Relaxed structures from a DFT study of Be on Ga's site next to Zn on Ga's site in Ga2O3 (C2/m); at a 4-fold site of Ga and a 6-fold site of Ga

They can include metastable forms, forms that only their symmetry keeps from distorting, and reference structures, such as a clean host or a free molecule. Many lattices were held, and may come from another functional. Learned potentials proposed many of the starting structures, and made any amorphous part.

A supercell with the defect (1 Be, 30 Ga, 48 O and 1 Zn atoms, charge -1, net moment 1 μB), relaxed in HSE06:
80
Lattice="-7.5171 -1.5199 5.6388 -6.1283 7.5996 -0.0022 -4.7395 -7.5996 -5.6432" pbc="T T T"
O -8.86 -3.063 -5.287
Ga -6.947 -6.082 -4.599
Ga -6.954 -3.028 -4.599
O -5.039 -6.071 -4.266
O -11.166 -1.524 -4.266
Ga -4.07 -4.544 -3.985
Ga -10.167 -3.034 -3.972
Ga -10.185 -0.001 -4.005
O -7.274 -7.597 -3.418
O -7.279 -4.564 -3.433
O -7.346 -1.599 -3.4
O -9.733 -6.085 -2.191
O -9.739 -3.036 -2.195
O -3.597 -1.498 -2.192
O -9.711 0.006 -2.232
O -9.701 3.056 -2.226
Ga -6.792 -4.514 -1.669
Ga -12.964 -3.051 -1.675
Ga -6.812 -1.415 -1.678
Ga -6.797 4.447 -1.668
Ga -12.945 0.034 -1.637
O -11.972 -4.578 -1.371
O -5.829 -2.98 -1.363
O -11.982 -1.516 -1.367
O -5.902 0.155 -1.379
Be -6.76 1.538 -1.438
O -11.935 1.553 -1.372
O -5.884 2.894 -1.34
Ga -10.063 -4.558 -1.05
Ga -10.055 -1.509 -1.052
Ga -3.993 0.031 -1.056
Ga -9.98 1.528 -1.068
Ga -10.058 -7.618 -1.026
Ga -3.922 -3.024 -1.048
O -8.154 -4.536 -0.379
O -14.317 -3.138 -0.421
O -8.159 -1.507 -0.365
O -2.043 -0.013 -0.353
O -14.298 0.094 -0.354
O -8.08 1.529 -0.404
O -8.161 4.551 -0.379
O -16.405 -1.503 0.321
O -10.195 0.019 0.341
O -10.21 3.036 0.348
O -10.212 -6.089 0.399
O -10.209 -3.048 0.362
O -4.095 -1.51 0.364
O -4.089 1.507 0.384
Ga -8.319 -3.022 1.045
Ga -8.296 0.02 1.002
Ga -14.433 1.561 1
Ga -8.3 3.025 1
Ga -8.334 6.085 1.041
Zn -14.445 -1.555 1.057
O -12.546 -4.54 1.371
O -6.403 -3.047 1.365
O -12.486 -1.497 1.399
O -6.402 -0.011 1.388
O -12.541 1.498 1.382
O -6.408 3.043 1.401
Ga -11.549 3.027 1.648
Ga -11.551 -3.023 1.665
Ga -5.42 -1.53 1.672
Ga -11.509 -0.002 1.678
Ga -5.433 1.517 1.672
O -8.643 -4.558 2.194
O -8.662 -1.512 2.195
O -8.664 1.522 2.187
O -8.666 4.55 2.185
O -14.736 0.111 2.459
O -11.033 0.009 3.446
O -11.15 3.01 3.428
O -11.085 6.07 3.437
Ga -8.226 -1.557 3.979
Ga -8.238 1.503 3.973
O -7.243 -0.018 4.26
O -13.371 4.507 4.252
Ga -11.498 1.498 4.595
Ga -11.449 4.549 4.599
O -9.567 1.507 5.283

A supercell with the defect (1 Be, 30 Ga, 48 O and 1 Zn atoms, charge -1, net moment 1 μB), relaxed in PBEsol:
80
Lattice="-7.5171 -1.5199 5.6388 -6.1283 7.5996 -0.0022 -4.7395 -7.5996 -5.6432" pbc="T T T"
O -8.858 -3.058 -5.291
Ga -6.946 -6.078 -4.592
Ga -6.948 -3.023 -4.602
O -5.041 -6.072 -4.264
O -11.168 -1.524 -4.261
Ga -4.06 -4.547 -3.985
Ga -10.161 -3.032 -3.962
Ga -10.174 0.001 -3.998
O -7.304 -7.595 -3.414
O -7.306 -4.554 -3.429
O -7.376 -1.57 -3.409
O -9.696 -6.092 -2.196
O -9.7 -3.046 -2.19
O -3.569 -1.497 -2.188
O -9.702 -0.011 -2.225
O -9.69 3.066 -2.222
Ga -6.809 -4.521 -1.654
Ga -12.97 -3.052 -1.671
Ga -6.816 -1.412 -1.678
Ga -6.8 4.463 -1.657
Ga -12.948 0.029 -1.631
Be -6.79 1.547 -1.601
O -11.963 -4.577 -1.375
O -5.836 -2.977 -1.371
O -11.976 -1.521 -1.378
O -5.899 0.161 -1.401
O -11.928 1.549 -1.382
O -5.886 2.902 -1.357
Ga -3.985 0.031 -1.056
Ga -9.965 1.523 -1.075
Ga -10.056 -7.617 -1.021
Ga -10.043 -4.572 -1.032
Ga -3.927 -3.02 -1.044
Ga -10.058 -1.518 -1.045
O -14.311 -3.109 -0.386
O -8.154 -1.51 -0.362
O -8.082 1.531 -0.42
O -8.159 4.561 -0.363
O -8.151 -4.551 -0.348
O -2.042 -0.007 -0.344
O -14.296 0.066 -0.332
O -16.408 -1.512 0.31
O -10.2 0.013 0.334
O -10.21 3.046 0.335
O -10.218 -6.089 0.381
O -10.207 -3.051 0.354
O -4.1 -1.504 0.356
O -4.088 1.514 0.371
Ga -8.314 -3.043 1.043
Ga -8.299 0.022 0.986
Ga -8.3 3.019 0.984
Zn -14.467 -1.485 1.127
Ga -14.455 1.481 1.123
Ga -8.336 6.084 1.05
O -12.549 -4.54 1.378
O -6.403 -3.048 1.375
O -12.489 -1.506 1.387
O -6.401 -0.01 1.368
O -12.527 1.509 1.37
O -6.406 3.044 1.39
Ga -11.542 -3.023 1.668
Ga -5.417 -1.53 1.68
Ga -11.517 -0.004 1.678
Ga -5.428 1.517 1.668
Ga -11.535 3.029 1.654
O -8.687 -4.559 2.212
O -8.68 -1.515 2.184
O -8.685 1.522 2.179
O -8.691 4.543 2.187
O -14.801 0.07 2.427
O -11.01 0.013 3.447
O -11.113 3.021 3.439
O -11.052 6.075 3.439
Ga -8.232 -1.552 3.97
Ga -8.239 1.507 3.965
O -7.237 -0.015 4.246
O -13.364 4.517 4.249
Ga -11.5 1.505 4.594
Ga -11.446 4.562 4.61
O -9.563 1.515 5.29

A supercell with the defect (1 Be, 30 Ga, 48 O and 1 Zn atoms, charge -1, net moment 1 μB), relaxed in RPBE:
80
Lattice="-7.5171 -1.5199 5.6388 -6.1283 7.5996 -0.0022 -4.7395 -7.5996 -5.6432" pbc="T T T"
O -8.871 -3.058 -5.305
Ga -6.96 -6.079 -4.582
Ga -6.963 -3.027 -4.591
O -5.053 -6.073 -4.252
O -11.179 -1.527 -4.245
Ga -4.063 -4.546 -3.99
Ga -10.155 -3.032 -3.957
Ga -10.172 -0.001 -3.996
O -7.351 -7.596 -3.403
O -7.357 -4.556 -3.418
O -7.431 -1.573 -3.402
O -9.649 -6.094 -2.199
O -9.654 -3.05 -2.193
O -3.518 -1.493 -2.197
O -9.657 -0.015 -2.234
O -9.632 3.064 -2.24
Ga -6.812 -4.517 -1.654
Ga -12.979 -3.051 -1.676
Ga -6.821 -1.403 -1.684
Ga -6.799 4.454 -1.658
Ga -12.951 0.032 -1.629
Be -6.788 1.552 -1.584
O -11.962 -4.579 -1.382
O -5.825 -2.971 -1.389
O -11.97 -1.522 -1.386
O -5.896 0.175 -1.426
O -11.916 1.553 -1.396
O -5.88 2.893 -1.37
Ga -3.914 -3.019 -1.057
Ga -10.048 -1.52 -1.053
Ga -3.978 0.034 -1.066
Ga -9.951 1.521 -1.089
Ga -10.051 -7.616 -1.029
Ga -10.038 -4.575 -1.04
O -14.301 -3.094 -0.364
O -8.141 -1.515 -0.351
O -8.058 1.531 -0.425
O -8.148 4.564 -0.353
O -8.14 -4.557 -0.333
O -2.033 -0.007 -0.33
O -14.285 0.064 -0.312
O -10.217 -3.053 0.343
O -16.421 -1.511 0.299
O -4.114 -1.5 0.339
O -10.207 0.015 0.319
O -10.217 3.043 0.313
O -10.226 -6.093 0.372
O -4.099 1.513 0.362
Ga -8.305 0.022 0.99
Ga -8.304 3.02 0.987
Ga -8.321 -3.044 1.054
Zn -14.472 -1.498 1.119
Ga -14.458 1.488 1.123
Ga -8.348 6.084 1.059
O -12.562 -4.536 1.393
O -6.406 -3.051 1.385
O -12.497 -1.501 1.403
O -6.408 -0.011 1.38
O -12.531 1.509 1.391
O -6.418 3.045 1.419
Ga -11.537 -3.022 1.668
Ga -5.41 -1.531 1.684
Ga -11.502 -0.002 1.684
Ga -5.425 1.518 1.674
Ga -11.518 3.029 1.656
O -8.734 -4.561 2.22
O -8.727 -1.514 2.189
O -8.736 1.523 2.175
O -8.747 4.541 2.192
O -14.85 0.059 2.448
O -10.953 0.014 3.444
O -11.056 3.022 3.434
O -11.003 6.076 3.435
Ga -8.242 -1.554 3.968
Ga -8.256 1.507 3.958
O -7.234 -0.013 4.228
O -13.357 4.515 4.232
Ga -11.499 1.504 4.585
Ga -11.441 4.563 4.602
O -9.556 1.52 5.306

A supercell with the defect (1 Be, 30 Ga, 48 O and 1 Zn atoms, charge -1, net moment 1 μB), relaxed in r2SCAN:
80
Lattice="-7.5171 -1.5199 5.6388 -6.1283 7.5996 -0.0022 -4.7395 -7.5996 -5.6432" pbc="T T T"
O -8.862 -3.063 -5.295
Ga -6.952 -6.082 -4.597
Ga -6.959 -3.027 -4.6
O -5.047 -6.072 -4.263
O -11.173 -1.526 -4.26
Ga -4.069 -4.544 -3.986
Ga -10.161 -3.034 -3.966
Ga -10.179 -0.002 -4.003
O -7.299 -7.599 -3.416
O -7.305 -4.564 -3.432
O -7.373 -1.593 -3.404
O -9.707 -6.087 -2.189
O -9.714 -3.042 -2.19
O -3.576 -1.496 -2.193
O -9.693 0 -2.231
O -9.669 3.054 -2.23
Ga -6.803 -4.516 -1.665
Ga -12.97 -3.052 -1.674
Ga -6.816 -1.417 -1.682
Ga -6.796 4.453 -1.665
Ga -12.951 0.032 -1.634
Be -6.767 1.544 -1.477
O -11.967 -4.579 -1.373
O -5.824 -2.98 -1.372
O -11.975 -1.518 -1.372
O -5.901 0.163 -1.4
O -11.927 1.553 -1.38
O -5.88 2.895 -1.347
Ga -3.987 0.031 -1.053
Ga -9.975 1.526 -1.07
Ga -10.053 -7.617 -1.022
Ga -10.057 -4.563 -1.041
Ga -3.917 -3.024 -1.05
Ga -10.052 -1.512 -1.05
O -8.152 -4.541 -0.361
O -14.313 -3.127 -0.401
O -8.154 -1.511 -0.36
O -8.077 1.53 -0.408
O -8.157 4.557 -0.369
O -2.043 -0.011 -0.344
O -14.295 0.086 -0.337
O -16.405 -1.506 0.313
O -10.197 0.017 0.332
O -10.209 3.039 0.333
O -10.214 -6.091 0.391
O -10.213 -3.046 0.355
O -4.1 -1.508 0.352
O -4.092 1.508 0.374
Ga -8.32 -3.029 1.043
Ga -8.297 0.02 0.994
Ga -14.437 1.539 1.033
Ga -8.301 3.023 0.993
Ga -8.338 6.083 1.043
Zn -14.456 -1.537 1.079
O -12.556 -4.538 1.377
O -6.406 -3.048 1.369
O -12.5 -1.491 1.398
O -6.405 -0.011 1.381
O -12.538 1.503 1.384
O -6.413 3.043 1.404
Ga -11.551 -3.02 1.664
Ga -5.415 -1.53 1.676
Ga -11.503 0.002 1.68
Ga -5.428 1.517 1.675
Ga -11.536 3.03 1.651
O -8.669 -4.559 2.199
O -8.68 -1.511 2.19
O -8.686 1.521 2.18
O -8.691 4.546 2.185
O -14.777 0.092 2.452
O -11.01 0.01 3.448
O -11.123 3.014 3.432
O -11.059 6.073 3.439
Ga -8.231 -1.554 3.976
Ga -8.246 1.504 3.968
O -13.362 4.512 4.248
O -7.236 -0.015 4.252
Ga -11.496 1.501 4.597
Ga -11.444 4.553 4.605
O -9.566 1.509 5.292
